Relaxed structures from a DFT study of these cases:
- a 2-atom Ni cluster on bare α-Al2O3(0001)
- a single Ni adatom on bare α-Al2O3(0001)
- a 3-atom Ni cluster on bare α-Al2O3(0001)
- a 4-atom Ni cluster on bare α-Al2O3(0001)
- a 5-atom Ni cluster on bare α-Al2O3(0001)
- a 6-atom Ni cluster on bare α-Al2O3(0001)

They can include metastable forms and reference structures, such as a clean host or a free molecule. Learned potentials proposed many of the starting structures, and made any amorphous part.

A slab (Al56Ni2O84, net moment 2 μB), relaxed in PBEsol with the first 35 atoms held:
142
Lattice="12.5758 0 0 -6.2879 10.891 0 0 0 25.3" pbc="T T F"
Al 0.001 0 2
Al 8.085 1.556 2
Al 3.594 3.112 2
Al -0.897 4.668 2
Al 7.187 6.224 2
Al 2.696 7.78 2
Al -1.796 9.336 2
O 11.002 0.59 2.137
O 1.299 1.069 2.137
O 3.871 1.453 2.137
O 6.511 2.146 2.137
O 9.383 2.625 2.137
O -0.621 3.009 2.137
O 2.019 3.702 2.137
O 4.892 4.181 2.137
O 7.464 4.565 2.137
O -2.472 5.258 2.137
O 0.401 5.737 2.137
O 2.972 6.121 2.137
O 5.612 6.814 2.137
O -4.091 7.293 2.137
O -1.519 7.677 2.137
O 1.121 8.369 2.137
O 3.994 8.848 2.137
O 6.565 9.233 2.137
O -3.37 9.925 2.137
O -0.498 10.404 2.137
O 2.074 10.789 2.137
Al 5.39 1.038 3.002
Al 0.899 2.593 3.002
Al 8.984 4.149 3.002
Al 4.492 5.705 3.002
Al 0.001 7.261 3.002
Al -4.49 8.817 3.002
Al 3.594 10.373 3.002
Al 2.696 0.519 3.295
Al 10.777 2.073 3.297
Al 6.29 3.633 3.297
Al 1.8 5.183 3.291
Al -2.699 6.744 3.297
Al 5.394 8.296 3.296
Al 0.9 9.858 3.294
O 4.275 0.068 4.287
O 6.792 0.558 4.291
O 9.591 0.929 4.294
O -0.219 1.621 4.297
O 2.296 2.116 4.283
O 5.109 2.485 4.282
O 7.87 3.174 4.295
O 10.383 3.663 4.295
O 0.602 4.053 4.299
O 3.375 4.731 4.279
O 5.898 5.226 4.289
O 8.7 5.6 4.294
O -1.115 6.285 4.293
O 1.395 6.792 4.287
O 4.216 7.159 4.277
O 6.983 7.847 4.284
O -3.074 8.338 4.302
O -0.289 8.715 4.297
O 2.465 9.39 4.305
O 4.989 9.893 4.293
O -4.774 10.269 4.292
Al 8.08 1.555 5.197
Al 3.602 3.113 5.169
Al -0.92 4.659 5.198
Al 7.19 6.23 5.2
Al 2.72 7.768 5.181
Al -1.795 9.36 5.203
Al 6.288 10.883 5.192
Al -0.007 7.267 5.531
Al 5.394 1.049 5.605
Al 0.895 2.582 5.591
Al 8.968 4.148 5.608
Al 4.518 5.702 5.627
Al -4.489 8.811 5.605
Al 3.588 10.372 5.607
O 2.969 6.349 6.427
O 8.365 0.099 6.507
O 11.173 0.481 6.5
O 1.113 0.975 6.495
O 3.872 1.66 6.485
O 6.684 2.04 6.506
O 9.203 2.531 6.507
O -0.585 3.231 6.536
O 2.185 3.589 6.464
O 4.702 4.062 6.465
O 7.466 4.771 6.511
O -2.3 5.132 6.497
O 0.22 5.675 6.513
O 5.813 6.717 6.464
O 8.31 7.2 6.504
O -1.461 7.856 6.545
O 3.79 8.748 6.492
O 6.575 9.437 6.5
O -3.188 9.807 6.501
O -0.687 10.321 6.497
O 1.223 8.205 6.585
Al 1.843 5.193 7.351
Al 2.695 0.529 7.497
Al 10.775 2.071 7.516
Al 6.262 3.663 7.534
Al -2.719 6.731 7.531
Al 5.386 8.265 7.514
Al 0.894 9.874 7.542
Al 8.077 1.571 7.79
Al 3.612 3.124 7.757
Al -0.901 4.67 7.817
Al 7.139 6.214 7.808
Al 2.745 7.753 7.808
Al -1.801 9.359 7.816
Al 6.283 10.883 7.782
Al -0.007 7.299 8.284
O 3.217 4.699 8.537
O 2.487 2.023 8.636
O -1.29 6.206 8.625
O 1.565 6.625 8.633
O 4.247 7.307 8.613
O 6.973 0.46 8.679
O 9.601 1.146 8.663
O -0.407 1.521 8.663
O 5.102 2.714 8.668
O 7.669 3.086 8.671
O -2.01 3.555 8.681
O 0.672 4.281 8.703
O 6.004 5.13 8.658
O 8.687 5.815 8.67
O 6.779 7.75 8.67
O -2.917 8.23 8.658
O -0.276 8.948 8.655
O 2.297 9.283 8.658
O 5.17 9.771 8.654
O -4.766 10.495 8.654
O -2.212 10.882 8.666
Al 5.39 1.051 8.798
Al 0.903 2.586 8.785
Al 8.977 4.152 8.787
Al -4.496 8.824 8.769
Al 3.59 10.368 8.785
Al 4.495 5.722 9.328
Ni 2.113 5.269 10.074
Ni 3.668 5.529 11.539

A slab (Al56Ni2O84, net moment 2 μB), relaxed in rev-vdW-DF2 with the first 35 atoms held:
142
Lattice="12.5758 0 0 -6.2879 10.891 0 0 0 25.3" pbc="T T F"
Al 0.001 0 2
Al 8.085 1.556 2
Al 3.594 3.112 2
Al -0.897 4.668 2
Al 7.187 6.224 2
Al 2.696 7.78 2
Al -1.796 9.336 2
O 11.002 0.59 2.137
O 1.299 1.069 2.137
O 3.871 1.453 2.137
O 6.511 2.146 2.137
O 9.383 2.625 2.137
O -0.621 3.009 2.137
O 2.019 3.702 2.137
O 4.892 4.181 2.137
O 7.464 4.565 2.137
O -2.472 5.258 2.137
O 0.401 5.737 2.137
O 2.972 6.121 2.137
O 5.612 6.814 2.137
O -4.091 7.293 2.137
O -1.519 7.677 2.137
O 1.121 8.369 2.137
O 3.994 8.848 2.137
O 6.565 9.233 2.137
O -3.37 9.925 2.137
O -0.498 10.404 2.137
O 2.074 10.789 2.137
Al 5.39 1.038 3.002
Al 0.899 2.593 3.002
Al 8.984 4.149 3.002
Al 4.492 5.705 3.002
Al 0.001 7.261 3.002
Al -4.49 8.817 3.002
Al 3.594 10.373 3.002
Al 2.696 0.518 3.302
Al 10.778 2.073 3.304
Al 6.29 3.633 3.304
Al 1.799 5.187 3.299
Al -2.696 6.744 3.304
Al 5.392 8.296 3.303
Al 0.899 9.856 3.303
O 4.275 0.064 4.3
O 6.793 0.557 4.303
O 9.595 0.935 4.304
O -0.219 1.619 4.306
O 2.299 2.112 4.293
O 5.109 2.485 4.292
O 7.87 3.175 4.304
O 10.386 3.666 4.307
O 0.607 4.047 4.302
O 3.375 4.73 4.291
O 5.898 5.225 4.298
O 8.7 5.601 4.305
O -1.117 6.288 4.304
O 1.394 6.786 4.297
O 4.21 7.161 4.291
O 6.977 7.846 4.295
O -3.085 8.339 4.302
O -0.286 8.716 4.305
O 2.473 9.398 4.304
O 4.994 9.895 4.301
O -4.776 10.271 4.301
Al 8.083 1.557 5.205
Al 3.602 3.111 5.18
Al -0.906 4.667 5.198
Al 7.188 6.23 5.207
Al 2.702 7.779 5.188
Al -1.799 9.341 5.202
Al 6.289 10.884 5.203
Al 5.395 1.041 5.62
Al 0.894 2.579 5.607
Al 8.975 4.151 5.624
Al 4.513 5.706 5.637
Al -0.005 7.273 5.607
Al -4.493 8.813 5.618
Al 3.594 10.372 5.621
O 8.37 0.101 6.521
O 11.177 0.484 6.519
O 1.115 0.971 6.515
O 3.875 1.657 6.506
O 6.684 2.04 6.524
O 9.206 2.532 6.525
O 2.187 3.587 6.481
O 4.702 4.066 6.488
O 7.469 4.77 6.525
O -2.292 5.144 6.522
O 0.219 5.64 6.513
O 2.964 6.346 6.455
O 5.809 6.714 6.487
O 8.307 7.2 6.519
O -1.506 7.879 6.527
O 1.282 8.241 6.547
O 3.808 8.752 6.511
O 6.572 9.436 6.519
O -3.196 9.816 6.515
O -0.679 10.308 6.517
O -0.59 3.222 6.551
Al 1.828 5.191 7.352
Al 2.695 0.525 7.511
Al 10.778 2.07 7.53
Al 6.268 3.66 7.544
Al -2.711 6.742 7.52
Al 5.385 8.267 7.529
Al 0.904 9.855 7.524
Al 8.078 1.565 7.808
Al 3.61 3.122 7.775
Al -0.893 4.669 7.813
Al 7.149 6.215 7.822
Al 2.735 7.761 7.801
Al -1.8 9.345 7.803
Al 6.284 10.88 7.804
O 3.209 4.701 8.568
O 4.233 7.31 8.638
O 6.97 0.447 8.693
O 9.601 1.139 8.689
O -0.403 1.518 8.695
O 2.485 2.024 8.665
O 5.102 2.706 8.689
O 7.676 3.083 8.697
O -2.005 3.561 8.702
O 0.669 4.275 8.736
O 6.012 5.129 8.679
O 8.697 5.813 8.686
O -1.296 6.187 8.689
O 1.571 6.635 8.689
O 6.785 7.748 8.697
O -2.907 8.228 8.689
O -0.28 8.945 8.698
O 2.292 9.277 8.691
O 5.166 9.773 8.687
O -4.765 10.488 8.686
O -2.203 10.868 8.683
Al -0.013 7.284 8.802
Al -4.489 8.82 8.845
Al 5.391 1.044 8.858
Al 0.902 2.578 8.878
Al 8.982 4.152 8.855
Al 3.586 10.362 8.858
Al 4.502 5.723 9.332
Ni 2.111 5.189 10.144
Ni 3.699 5.52 11.584

A slab (Al56Ni3O84, net moment 2 μB), relaxed in r2SCAN+rVV10 with the first 35 atoms held:
143
Lattice="12.5758 0 0 -6.2879 10.891 0 0 0 25.3" pbc="T T F"
Al 0.001 0 2
Al 8.085 1.556 2
Al 3.594 3.112 2
Al -0.897 4.668 2
Al 7.187 6.224 2
Al 2.696 7.78 2
Al -1.796 9.336 2
O 11.002 0.59 2.137
O 1.299 1.069 2.137
O 3.871 1.453 2.137
O 6.511 2.146 2.137
O 9.383 2.625 2.137
O -0.621 3.009 2.137
O 2.019 3.702 2.137
O 4.892 4.181 2.137
O 7.464 4.565 2.137
O -2.472 5.258 2.137
O 0.401 5.737 2.137
O 2.972 6.121 2.137
O 5.612 6.814 2.137
O -4.091 7.293 2.137
O -1.519 7.677 2.137
O 1.121 8.369 2.137
O 3.994 8.848 2.137
O 6.565 9.233 2.137
O -3.37 9.925 2.137
O -0.498 10.404 2.137
O 2.074 10.789 2.137
Al 5.39 1.038 3.002
Al 0.899 2.593 3.002
Al 8.984 4.149 3.002
Al 4.492 5.705 3.002
Al 0.001 7.261 3.002
Al -4.49 8.817 3.002
Al 3.594 10.373 3.002
Al 2.692 0.519 3.283
Al 10.782 2.069 3.282
Al 6.286 3.631 3.282
Al 1.8 5.187 3.284
Al -2.692 6.744 3.273
Al 5.391 8.302 3.285
Al 0.9 9.852 3.28
O 4.282 0.069 4.27
O 6.788 0.56 4.281
O 9.587 0.944 4.292
O -0.213 1.618 4.281
O 2.306 2.117 4.287
O 5.102 2.491 4.285
O 7.868 3.169 4.29
O 10.385 3.67 4.277
O 0.621 4.04 4.275
O 3.385 4.732 4.287
O 5.907 5.223 4.301
O 8.686 5.588 4.278
O -1.114 6.273 4.279
O 1.405 6.785 4.288
O 4.209 7.155 4.291
O 6.963 7.848 4.272
O -3.094 8.337 4.261
O -0.282 8.714 4.265
O 2.482 9.402 4.283
O 4.986 9.903 4.277
O -4.783 10.273 4.278
Al -1.8 9.334 5.127
Al 12.568 0 5.187
Al 8.069 1.543 5.193
Al 3.597 3.115 5.186
Al -0.875 4.653 5.168
Al 7.184 6.249 5.176
Al 2.702 7.79 5.189
Al 8.981 4.134 5.52
Al 5.383 1.035 5.582
Al 0.909 2.583 5.591
Al 4.492 5.71 5.6
Al 0.022 7.256 5.598
Al -4.507 8.84 5.608
Al 3.598 10.374 5.593
O 8.287 7.173 6.41
O -1.51 7.894 6.405
O -3.175 9.829 6.427
O 8.369 0.112 6.485
O 11.172 0.483 6.485
O 1.117 0.97 6.485
O 3.887 1.651 6.498
O 6.671 2.022 6.485
O 9.194 2.571 6.517
O -0.602 3.214 6.468
O 2.195 3.591 6.488
O 4.714 4.09 6.49
O -2.328 5.127 6.467
O 0.2 5.623 6.469
O 2.974 6.332 6.491
O 5.804 6.694 6.493
O 1.296 8.269 6.477
O 3.807 8.759 6.495
O 6.551 9.452 6.458
O -0.673 10.3 6.473
O 7.56 4.739 6.579
Al -2.699 6.765 7.278
Al 2.676 0.486 7.495
Al 10.799 2.061 7.499
Al 6.274 3.627 7.519
Al 1.78 5.205 7.497
Al 5.417 8.312 7.511
Al 0.895 9.841 7.473
Al -1.818 9.328 7.666
Al 8.067 1.537 7.791
Al 3.576 3.116 7.766
Al -0.883 4.663 7.756
Al 7.198 6.292 7.806
Al 2.673 7.775 7.776
Al -6.261 10.859 7.78
Al 8.95 4.136 8.31
O -2.997 8.201 8.436
O 6.936 0.422 8.63
O 9.601 1.128 8.624
O -0.389 1.511 8.633
O 2.474 1.992 8.635
O 5.091 2.704 8.643
O 7.664 3.065 8.625
O -2.034 3.573 8.576
O 0.617 4.248 8.643
O 3.188 4.648 8.631
O 6.077 5.142 8.635
O 8.764 5.83 8.628
O -1.299 6.231 8.567
O 1.521 6.687 8.631
O 4.21 7.368 8.633
O 6.843 7.815 8.631
O -0.337 8.893 8.646
O 2.271 9.303 8.639
O 5.163 9.786 8.644
O -4.747 10.42 8.612
O -2.19 10.815 8.629
Al 5.367 1.041 8.727
Al 0.901 2.585 8.791
Al 4.494 5.711 8.791
Al 3.585 10.362 8.777
Al -0.007 7.246 9.181
Al -4.453 8.837 9.278
Ni -2.628 6.98 9.964
Ni -1.332 8.816 10.427
Ni -3.411 8.483 11.446

A slab (Al56Ni3O84, net moment 2 μB), relaxed in r2SCAN+rVV10 with the first 35 atoms held:
143
Lattice="12.5758 0 0 -6.2879 10.891 0 0 0 25.3" pbc="T T F"
Al 0.001 0 2
Al 8.085 1.556 2
Al 3.594 3.112 2
Al -0.897 4.668 2
Al 7.187 6.224 2
Al 2.696 7.78 2
Al -1.796 9.336 2
O 11.002 0.59 2.137
O 1.299 1.069 2.137
O 3.871 1.453 2.137
O 6.511 2.146 2.137
O 9.383 2.625 2.137
O -0.621 3.009 2.137
O 2.019 3.702 2.137
O 4.892 4.181 2.137
O 7.464 4.565 2.137
O -2.472 5.258 2.137
O 0.401 5.737 2.137
O 2.972 6.121 2.137
O 5.612 6.814 2.137
O -4.091 7.293 2.137
O -1.519 7.677 2.137
O 1.121 8.369 2.137
O 3.994 8.848 2.137
O 6.565 9.233 2.137
O -3.37 9.925 2.137
O -0.498 10.404 2.137
O 2.074 10.789 2.137
Al 5.39 1.038 3.002
Al 0.899 2.593 3.002
Al 8.984 4.149 3.002
Al 4.492 5.705 3.002
Al 0.001 7.261 3.002
Al -4.49 8.817 3.002
Al 3.594 10.373 3.002
Al 2.694 0.523 3.288
Al 10.78 2.072 3.284
Al 6.287 3.631 3.285
Al 1.8 5.179 3.282
Al -2.7 6.742 3.285
Al 5.393 8.3 3.287
Al 0.903 9.86 3.276
O 4.271 0.07 4.28
O 6.783 0.558 4.266
O 9.596 0.932 4.268
O -0.209 1.626 4.281
O 2.294 2.126 4.278
O 5.1 2.494 4.281
O 7.871 3.178 4.272
O 10.381 3.671 4.277
O 0.604 4.066 4.301
O 3.378 4.729 4.281
O 5.897 5.228 4.286
O 8.696 5.603 4.284
O -1.11 6.281 4.291
O 1.405 6.785 4.273
O 4.214 7.149 4.272
O 6.982 7.841 4.288
O -3.069 8.334 4.306
O -0.3 8.707 4.28
O 2.473 9.384 4.278
O 4.999 9.894 4.283
O -4.771 10.265 4.292
Al 8.081 1.554 5.144
Al 0.004 0.008 5.19
Al 3.588 3.112 5.183
Al -0.926 4.649 5.195
Al 7.189 6.222 5.187
Al 2.724 7.769 5.161
Al -1.799 9.371 5.184
Al 0.006 7.257 5.483
Al 5.385 1.061 5.612
Al 0.901 2.596 5.597
Al 8.973 4.144 5.591
Al 4.505 5.696 5.593
Al -4.491 8.814 5.603
Al 3.609 10.373 5.612
O 8.348 0.112 6.411
O 11.197 0.487 6.452
O 1.12 0.979 6.49
O 3.861 1.667 6.463
O 6.703 2.044 6.45
O 9.206 2.525 6.463
O -0.608 3.235 6.49
O 2.19 3.598 6.49
O 4.709 4.08 6.486
O 7.472 4.766 6.49
O -2.305 5.132 6.477
O 2.989 6.322 6.468
O 5.788 6.702 6.491
O 8.311 7.195 6.498
O 1.245 8.231 6.474
O 3.794 8.727 6.453
O 6.573 9.436 6.496
O -3.17 9.794 6.493
O -0.684 10.296 6.455
O 0.221 5.733 6.551
O -1.405 7.838 6.587
Al 0.911 9.887 7.351
Al 2.707 0.524 7.495
Al 10.766 2.033 7.491
Al 6.281 3.599 7.491
Al 1.824 5.178 7.521
Al -2.716 6.715 7.535
Al 5.37 8.325 7.512
Al 8.11 1.558 7.698
Al 2.727 7.769 7.735
Al 3.61 3.09 7.767
Al -0.926 4.633 7.808
Al 7.168 6.221 7.767
Al -1.777 9.373 7.817
Al 6.249 10.877 7.784
Al -0.034 7.206 8.094
O 2.311 9.341 8.516
O 4.126 0.001 8.639
O 6.927 0.478 8.551
O 9.591 1.075 8.569
O -0.406 1.524 8.637
O 2.48 2 8.641
O 5.119 2.661 8.618
O 7.687 3.045 8.636
O 10.53 3.525 8.643
O 0.624 4.24 8.626
O 3.206 4.625 8.641
O 6.067 5.098 8.638
O -1.312 6.176 8.611
O 1.556 6.714 8.586
O 4.211 7.355 8.642
O 6.78 7.751 8.639
O -2.912 8.24 8.638
O -0.198 8.886 8.619
O 5.091 9.802 8.628
O -4.775 10.474 8.627
O 8.681 5.793 8.651
Al 0.902 2.581 8.772
Al 8.965 4.135 8.803
Al 4.499 5.697 8.798
Al -4.493 8.818 8.786
Al 5.375 1.057 9.174
Al 3.567 10.385 9.267
Ni 1.199 9.088 10.12
Ni 7.454 0.421 10.418
Ni 2.723 10.11 11.507

A slab (Al56Ni3O84, net moment 2 μB), relaxed in r2SCAN+rVV10 with the first 35 atoms held:
143
Lattice="12.5758 0 0 -6.2879 10.891 0 0 0 25.3" pbc="T T F"
Al 0.001 0 2
Al 8.085 1.556 2
Al 3.594 3.112 2
Al -0.897 4.668 2
Al 7.187 6.224 2
Al 2.696 7.78 2
Al -1.796 9.336 2
O 11.002 0.59 2.137
O 1.299 1.069 2.137
O 3.871 1.453 2.137
O 6.511 2.146 2.137
O 9.383 2.625 2.137
O -0.621 3.009 2.137
O 2.019 3.702 2.137
O 4.892 4.181 2.137
O 7.464 4.565 2.137
O -2.472 5.258 2.137
O 0.401 5.737 2.137
O 2.972 6.121 2.137
O 5.612 6.814 2.137
O -4.091 7.293 2.137
O -1.519 7.677 2.137
O 1.121 8.369 2.137
O 3.994 8.848 2.137
O 6.565 9.233 2.137
O -3.37 9.925 2.137
O -0.498 10.404 2.137
O 2.074 10.789 2.137
Al 5.39 1.038 3.002
Al 0.899 2.593 3.002
Al 8.984 4.149 3.002
Al 4.492 5.705 3.002
Al 0.001 7.261 3.002
Al -4.49 8.817 3.002
Al 3.594 10.373 3.002
Al 2.698 0.516 3.286
Al 10.778 2.076 3.275
Al 6.29 3.633 3.282
Al 1.802 5.191 3.285
Al -2.696 6.745 3.287
Al 5.387 8.296 3.287
Al 0.901 9.851 3.285
O 4.276 0.061 4.285
O 6.784 0.562 4.271
O 9.6 0.932 4.261
O -0.199 1.616 4.279
O 2.306 2.117 4.291
O 5.105 2.487 4.282
O 7.866 3.179 4.265
O 10.397 3.677 4.279
O 0.614 4.048 4.278
O 3.373 4.718 4.292
O 5.889 5.228 4.283
O 8.694 5.604 4.289
O -1.113 6.297 4.275
O 1.402 6.785 4.282
O 4.203 7.146 4.278
O 6.972 7.847 4.292
O -3.094 8.345 4.288
O -0.289 8.718 4.288
O 2.479 9.392 4.279
O 4.994 9.885 4.272
O -4.781 10.284 4.303
Al 8.089 1.554 5.126
Al 3.614 3.105 5.193
Al -0.896 4.695 5.168
Al 7.175 6.224 5.19
Al 2.7 7.772 5.188
Al -1.799 9.337 5.186
Al 6.268 10.875 5.176
Al 0.914 2.599 5.521
Al 5.396 1.032 5.585
Al 8.977 4.171 5.6
Al 4.489 5.708 5.595
Al 0.005 7.275 5.593
Al -4.495 8.814 5.602
Al 3.582 10.347 5.61
O 8.347 0.115 6.428
O 11.205 0.478 6.41
O 9.191 2.525 6.404
O 3.898 1.655 6.486
O 6.689 2.046 6.473
O -0.581 3.199 6.467
O 2.16 3.564 6.518
O 4.702 4.08 6.486
O 7.463 4.767 6.477
O -2.273 5.141 6.47
O 0.214 5.651 6.47
O 2.98 6.322 6.486
O 5.783 6.696 6.496
O 8.302 7.188 6.494
O -1.51 7.884 6.49
O 1.298 8.262 6.487
O 3.812 8.727 6.459
O 6.573 9.459 6.495
O -3.202 9.817 6.492
O -0.676 10.32 6.5
O 1.101 1.069 6.583
Al 10.762 2.061 7.277
Al 2.707 0.508 7.521
Al 6.303 3.633 7.475
Al 1.8 5.21 7.5
Al -2.701 6.717 7.499
Al 5.365 8.315 7.513
Al 0.939 9.853 7.496
Al 8.102 1.542 7.665
Al 3.62 3.105 7.792
Al -0.901 4.682 7.758
Al 7.204 6.205 7.778
Al 2.711 7.819 7.782
Al -1.79 9.318 7.767
Al 6.223 10.866 7.807
Al 0.928 2.569 8.308
O 9.668 1.083 8.435
O 7.001 0.475 8.63
O -0.446 1.563 8.629
O 2.499 1.993 8.626
O 5.151 2.683 8.632
O 7.739 3.041 8.644
O 10.524 3.538 8.567
O 0.619 4.229 8.575
O 3.207 4.638 8.625
O 6.08 5.095 8.64
O 8.721 5.751 8.634
O -1.29 6.189 8.645
O 1.583 6.687 8.634
O 4.216 7.358 8.645
O 6.787 7.742 8.635
O -2.923 8.216 8.633
O -0.265 8.925 8.637
O 2.333 9.349 8.614
O 5.083 9.798 8.635
O -4.795 10.471 8.637
O -2.189 10.836 8.645
Al 5.399 1.015 8.734
Al 4.506 5.703 8.777
Al 0.007 7.266 8.793
Al -4.496 8.816 8.794
Al 9 4.148 9.189
Al 3.558 10.396 9.28
Ni 10.54 2.01 9.958
Ni 8.306 2.216 10.427
Ni 9.633 0.588 11.445

A slab (Al56Ni3O84, net moment 4 μB), relaxed in r2SCAN+rVV10 with the first 35 atoms held:
143
Lattice="12.5758 0 0 -6.2879 10.891 0 0 0 25.3" pbc="T T F"
Al 0.001 0 2
Al 8.085 1.556 2
Al 3.594 3.112 2
Al -0.897 4.668 2
Al 7.187 6.224 2
Al 2.696 7.78 2
Al -1.796 9.336 2
O 11.002 0.59 2.137
O 1.299 1.069 2.137
O 3.871 1.453 2.137
O 6.511 2.146 2.137
O 9.383 2.625 2.137
O -0.621 3.009 2.137
O 2.019 3.702 2.137
O 4.892 4.181 2.137
O 7.464 4.565 2.137
O -2.472 5.258 2.137
O 0.401 5.737 2.137
O 2.972 6.121 2.137
O 5.612 6.814 2.137
O -4.091 7.293 2.137
O -1.519 7.677 2.137
O 1.121 8.369 2.137
O 3.994 8.848 2.137
O 6.565 9.233 2.137
O -3.37 9.925 2.137
O -0.498 10.404 2.137
O 2.074 10.789 2.137
Al 5.39 1.038 3.002
Al 0.899 2.593 3.002
Al 8.984 4.149 3.002
Al 4.492 5.705 3.002
Al 0.001 7.261 3.002
Al -4.49 8.817 3.002
Al 3.594 10.373 3.002
Al 2.694 0.519 3.283
Al 10.78 2.072 3.287
Al 6.29 3.633 3.286
Al 1.799 5.181 3.276
Al -2.7 6.744 3.284
Al 5.395 8.297 3.286
Al 0.9 9.859 3.284
O 4.279 0.064 4.278
O 6.795 0.56 4.285
O 9.59 0.927 4.29
O -0.22 1.616 4.286
O 2.297 2.112 4.265
O 5.108 2.486 4.271
O 7.868 3.172 4.288
O 10.375 3.667 4.276
O 0.6 4.055 4.279
O 3.381 4.736 4.264
O 5.899 5.229 4.282
O 8.695 5.601 4.284
O -1.115 6.285 4.278
O 1.399 6.799 4.28
O 4.216 7.161 4.272
O 6.982 7.843 4.278
O -3.073 8.338 4.295
O -0.29 8.715 4.291
O 2.465 9.387 4.303
O 4.989 9.895 4.293
O -4.776 10.261 4.28
Al 3.596 3.111 5.143
Al 8.083 1.556 5.189
Al -0.923 4.652 5.169
Al 7.191 6.231 5.188
Al 2.726 7.769 5.17
Al -1.799 9.361 5.194
Al -6.282 10.882 5.19
Al -0.013 7.269 5.508
Al 5.394 1.047 5.589
Al 0.886 2.574 5.601
Al 8.967 4.146 5.595
Al 4.521 5.701 5.607
Al -4.492 8.813 5.594
Al 3.594 10.377 5.602
O 2.205 3.594 6.396
O 2.971 6.35 6.417
O 8.368 0.098 6.498
O 11.177 0.486 6.502
O 1.11 0.952 6.455
O 3.876 1.659 6.459
O 6.682 2.038 6.492
O 9.201 2.533 6.496
O -0.616 3.243 6.473
O 4.701 4.069 6.452
O 7.463 4.773 6.494
O -2.306 5.138 6.472
O 0.218 5.684 6.47
O 5.804 6.715 6.462
O 8.306 7.199 6.489
O -1.459 7.857 6.528
O 3.787 8.745 6.489
O 6.577 9.434 6.492
O -3.187 9.807 6.485
O -0.686 10.322 6.481
O 1.212 8.191 6.593
Al 1.823 5.168 7.263
Al 2.678 0.541 7.472
Al 10.811 2.084 7.513
Al 6.26 3.656 7.499
Al -2.716 6.729 7.506
Al 5.391 8.279 7.5
Al 0.891 9.881 7.529
Al 3.586 3.107 7.709
Al 0.01 0.034 7.783
Al 8.091 1.575 7.77
Al -0.907 4.655 7.761
Al 7.143 6.215 7.781
Al 2.738 7.751 7.794
Al -1.806 9.366 7.796
Al -0.001 7.303 8.235
O 3.188 4.692 8.495
O 4.082 0.002 8.633
O 6.968 0.475 8.649
O 9.614 1.148 8.641
O -0.34 1.579 8.645
O 2.446 2.032 8.555
O 5.083 2.714 8.628
O 7.672 3.092 8.641
O 0.667 4.234 8.558
O 6.001 5.129 8.63
O 8.686 5.806 8.638
O -1.269 6.198 8.575
O 1.56 6.614 8.622
O 4.233 7.301 8.621
O 6.783 7.748 8.645
O -2.925 8.233 8.624
O -0.28 8.943 8.625
O 2.309 9.29 8.636
O 5.171 9.789 8.63
O -4.761 10.485 8.634
O -2.016 3.57 8.651
Al 5.387 1.061 8.78
Al 8.977 4.152 8.785
Al -4.499 8.822 8.761
Al 3.596 10.376 8.779
Al 0.951 2.606 9.181
Al 4.474 5.687 9.221
Ni 1.89 5.078 9.931
Ni 2.195 3.355 11.396
Ni 3.58 5.109 11.526
